Relaxed structures from a DFT study of the reaction O-H* + AlMe3 → O-AlMe2* + CH4 (first ligand exchange) on hydroxylated monoclinic HfO2(-111), with 2.3 terminal OH and 2.3 bridging OH per nm²

They can include metastable forms and reference structures, such as a clean host or a free molecule. Learned potentials proposed many of the starting structures, and made any amorphous part.

A slab (AlC2H17Hf36O78), relaxed in r2SCAN+rVV10 with the first 45 atoms held:
134
Lattice="11.8704 0 0 -4.9449 11.0328 0 0 0 27.5" pbc="T T F"
H 5.751 0.775 6.004
H 0.148 4.439 6
H 6.411 8.122 6.001
O 6.536 0.742 6.556
O 0.933 4.409 6.553
O 7.196 8.091 6.554
H 7.313 2.317 6.789
H 1.708 5.995 6.787
H -3.897 9.674 6.787
O 7.827 3.063 7.194
O 2.221 6.74 7.193
O -3.384 10.418 7.194
O 10.59 0.437 7.717
O 4.985 4.115 7.717
O -0.62 7.793 7.717
O 4.18 0.523 7.891
O -1.425 4.201 7.891
O 4.84 7.878 7.891
O 1.743 1.992 8.309
Hf 9.5 2.307 8.263
O 8.008 5.67 8.308
Hf 3.895 5.984 8.263
O 2.403 9.348 8.307
Hf -1.71 9.662 8.263
Hf 6.26 0.164 8.485
O 8.253 0.694 8.528
Hf 3.756 2.563 8.468
Hf 0.655 3.841 8.484
O 2.648 4.372 8.528
Hf -1.849 6.241 8.467
Hf 6.92 7.519 8.484
O -2.957 8.05 8.527
Hf 4.416 9.918 8.467
Hf 0.508 0.409 8.787
Hf 6.774 4.087 8.787
Hf 1.168 7.764 8.787
O 5.817 2.116 9.188
O 0.213 5.793 9.187
O 6.478 9.47 9.187
O -0.556 2.245 9.378
O 5.71 5.923 9.378
O 0.104 9.6 9.378
O 8.502 3.201 9.728
O 2.897 6.879 9.728
O -2.708 10.556 9.728
O 3.696 2.766 10.434
O -1.904 6.441 10.434
O 4.361 10.121 10.435
O 6.611 0.143 10.788
O 1.008 3.825 10.786
O 7.275 7.515 10.792
O 0.207 0.295 10.94
O 6.467 3.979 10.94
O 0.864 7.653 10.938
Hf 5.492 1.98 11.295
Hf -0.109 5.652 11.295
Hf 6.147 9.332 11.294
Hf -0.269 2.276 11.547
Hf 0.389 9.628 11.546
O 4.223 0.412 11.614
O -1.378 4.09 11.619
Hf 5.995 5.96 11.564
O 4.882 7.77 11.603
O 9.627 1.678 11.675
O 4.022 5.358 11.684
O -1.595 9.036 11.673
Hf -2.695 10.855 11.747
Hf 8.51 3.498 11.753
Hf 2.912 7.17 11.759
Hf 8.36 0.12 11.982
Hf 2.755 3.796 11.986
Hf -2.847 7.464 11.982
O 8.034 5.477 12.344
O 1.77 1.794 12.355
O 2.426 9.145 12.358
O 7.235 1.953 12.492
O 1.634 5.629 12.504
O -3.981 9.308 12.537
O 4.543 3.001 12.843
O -1.05 6.684 12.843
O 5.215 10.351 12.853
O -0.281 2.525 13.578
O 5.981 6.25 13.589
O 0.358 9.868 13.579
O 8.809 3.512 13.916
O 3.211 7.195 13.947
O -2.405 10.877 13.912
O 2.422 3.655 14.083
O -3.164 7.344 14.08
O 3.077 11.024 14.065
Hf 1.471 1.686 14.513
Hf 7.722 5.36 14.511
Hf 2.13 9.031 14.504
O 5.589 1.377 14.73
O -0.006 5.066 14.727
Hf -3.618 9.291 14.749
Hf 7.587 1.922 14.797
Hf 4.492 3.204 14.807
Hf 1.991 5.603 14.807
Hf -1.107 6.877 14.807
O 6.274 8.757 14.84
Hf 5.148 10.577 14.812
O 0.256 0.092 15.014
Hf -1.262 3.468 15.034
O 6.501 3.747 14.965
O 0.897 7.448 15.009
Hf -0.598 10.821 15.04
Hf 5.018 7.133 15.135
O 9.662 1.563 15.412
O 4.056 5.221 15.416
O -1.594 8.934 15.449
O 3.909 9.059 15.53
O 3.26 1.655 15.576
O -2.33 5.334 15.562
O 6.754 6.312 16.031
O 0.419 2.716 16.097
O 1.074 10.065 16.097
H 0.93 3.467 16.501
H 1.59 10.812 16.501
O 7.291 1.343 16.725
O 1.688 5.026 16.734
O -3.865 8.731 16.834
H 8.071 1.321 17.285
H 2.468 4.986 17.294
H -2.995 8.766 17.25
H 4.204 7.336 17.449
Al 7.019 7.305 17.469
C 5.108 7.766 17.916
H 4.877 8.825 18.039
H -2.784 6.256 18.584
C 8.076 6.523 18.913
H 5.066 7.313 18.917
H 7.62 5.6 19.285
H 8.186 7.186 19.777

A slab (AlC2H17Hf36O78), relaxed in r2SCAN+rVV10 with the first 45 atoms held:
134
Lattice="11.8704 0 0 -4.9449 11.0328 0 0 0 27.5" pbc="T T F"
H 5.751 0.775 6.004
H 0.148 4.439 6
H 6.411 8.122 6.001
O 6.536 0.742 6.556
O 0.933 4.409 6.553
O 7.196 8.091 6.554
H 7.313 2.317 6.789
H 1.708 5.995 6.787
H -3.897 9.674 6.787
O 7.827 3.063 7.194
O 2.221 6.74 7.193
O -3.384 10.418 7.194
O 10.59 0.437 7.717
O 4.985 4.115 7.717
O -0.62 7.793 7.717
O 4.18 0.523 7.891
O -1.425 4.201 7.891
O 4.84 7.878 7.891
O 1.743 1.992 8.309
Hf 9.5 2.307 8.263
O 8.008 5.67 8.308
Hf 3.895 5.984 8.263
O 2.403 9.348 8.307
Hf -1.71 9.662 8.263
Hf 6.26 0.164 8.485
O 8.253 0.694 8.528
Hf 3.756 2.563 8.468
Hf 0.655 3.841 8.484
O 2.648 4.372 8.528
Hf -1.849 6.241 8.467
Hf 6.92 7.519 8.484
O -2.957 8.05 8.527
Hf 4.416 9.918 8.467
Hf 0.508 0.409 8.787
Hf 6.774 4.087 8.787
Hf 1.168 7.764 8.787
O 5.817 2.116 9.188
O 0.213 5.793 9.187
O 6.478 9.47 9.187
O -0.556 2.245 9.378
O 5.71 5.923 9.378
O 0.104 9.6 9.378
O 8.502 3.201 9.728
O 2.897 6.879 9.728
O -2.708 10.556 9.728
O 3.699 2.76 10.434
O -1.907 6.449 10.434
O 4.356 10.122 10.432
O 6.609 0.147 10.79
O 1.011 3.819 10.784
O 7.276 7.497 10.788
O 0.206 0.301 10.937
O 6.475 3.98 10.938
O 0.865 7.66 10.943
Hf 5.493 1.975 11.294
Hf -0.11 5.651 11.287
Hf 6.151 9.332 11.29
Hf -0.267 2.273 11.543
Hf 5.998 5.956 11.547
O 4.224 0.413 11.626
O -1.38 4.087 11.604
O 4.887 7.767 11.613
Hf 0.39 9.637 11.584
O 9.625 1.68 11.677
Hf 8.513 3.493 11.75
O 4.023 5.361 11.673
Hf 2.904 7.177 11.748
O -1.581 9.032 11.695
Hf -2.692 10.843 11.757
Hf 8.357 0.12 11.981
Hf 2.76 3.801 11.975
Hf -2.849 7.472 11.993
O 1.778 1.782 12.362
O 8.04 5.471 12.363
O 2.428 9.153 12.358
O 7.232 1.952 12.506
O 1.633 5.633 12.491
O -3.973 9.307 12.482
O 4.563 3.014 12.839
O -1.056 6.658 12.84
O 5.2 10.351 12.841
O -0.276 2.543 13.569
O 5.993 6.219 13.584
O 0.374 9.907 13.619
O 8.808 3.513 13.914
O 3.216 7.193 13.911
O -2.388 10.861 13.985
O 2.434 3.679 14.059
O -3.162 7.341 14.102
O 3.089 11.026 14.081
Hf 1.474 1.683 14.5
Hf 7.75 5.358 14.503
Hf 2.115 9.034 14.503
O 0.013 5.037 14.737
O 6.244 8.755 14.746
O 5.599 1.411 14.782
Hf 7.597 1.933 14.811
Hf 4.501 3.244 14.796
Hf 2.005 5.598 14.802
Hf -1.077 6.813 14.798
Hf -3.679 9.299 14.806
Hf 5.13 10.575 14.801
O 0.207 0.119 14.943
Hf -1.256 3.443 15.041
O 6.521 3.786 15.005
Hf 4.998 7.15 15.037
O 0.923 7.419 14.987
Hf -0.589 10.892 15.152
O 9.661 1.569 15.416
O 4.072 5.258 15.421
O -1.426 8.843 15.396
O 3.262 1.741 15.535
O -2.333 5.299 15.562
O 3.922 9.012 15.565
O 0.427 2.698 16.099
O 6.709 6.412 16.108
O 1.16 10.055 16.088
H 0.941 3.449 16.499
H 7.233 7.109 16.549
H 1.671 10.782 16.524
O 7.32 1.357 16.747
O 1.71 5.002 16.725
O -3.629 8.961 16.732
Al -1.924 8.945 17.146
H 8.109 1.341 17.295
H 2.486 4.971 17.29
H 4.474 0.449 17.485
H -0.266 7 17.671
C -1.317 10.813 17.695
H 2.763 0.429 17.847
H -1.916 6.543 18.106
C -1.211 7.378 18.088
H -1.016 10.44 18.687
H -0.976 7.607 19.133
